Tetragonal Zr4NiAg from first principles

The starting structure is a guess, made by putting other elements into a known structure and scaling its cell.

We optimised the atoms and lattice with plane-wave r2SCAN in VASP, keeping the symmetry. We then ran BEEF-vdW (VASP) on the result. For comparison we relaxed it with PBEsol (VASP) and the machine-learned potential PET-OMat-S.

Computing times, on virtual CPUs of a shared Intel Xeon server
Method | k-points | One run
r2SCAN (VASP) | 5×5×6 | not given
r2SCAN (GPAW) | 5×5×6 | 13 min on 8 CPUs
PBEsol (VASP) | 5×5×6 | not given
BEEF-vdW (VASP) | 5×5×6 | not given
PET-OMat-S | n/a | under 1 s on 1 CPU
One run is the wall time to compute the 12-atom cell from scratch, at fixed geometry with those k-points, plus any analysis of its bands, orbitals and charges, which differs between methods.

The properties listed below are for a state with no moment on Ni. BEEF-vdW is a GGA with nonlocal correlation for dispersion forces, fitted with surface chemistry in mind. The density of states is a broadened average over interpolated bands, and can be 20% or more from the value at the Fermi level itself.

The crystal is tetragonal (P4/mcc). Its primitive cell in POSCAR format:
Zr4NiAg
1.0
6.6748 0 0
0 6.6748 0
0 0 5.3504
Ni Zr Ag
2 8 2
Direct
0 0 0.25
0 0 0.75
0.1452 0.3278 0
0.8548 0.6722 0
0.6722 0.1452 0
0.3278 0.8548 0
0.1452 0.6722 0.5
0.8548 0.3278 0.5
0.6722 0.8548 0.5
0.3278 0.1452 0.5
0.5 0.5 0.25
0.5 0.5 0.75

Method | Formation energy (eV/atom) | Volume per atom (Å³) | Density of states within 0.4 eV of E_F (states/eV per atom) | Highest phonon at Γ (cm⁻¹)
r2SCAN | −0.153 | 19.87 | 1.18 | n/a
PBEsol | −0.181 | 19.18 | 1.24 | 254
PET-OMat-S | −0.161 | 20.01 | n/a | 243
BEEF-vdW | n/a | n/a | 1.29 | n/a

It has no band gap in r2SCAN, and the states at the Fermi level are mainly Zr d.

At 0 K, PBEsol finds no imaginary vibration at the zone centre, though PET-OMat-S finds almost no stiffness against one strain.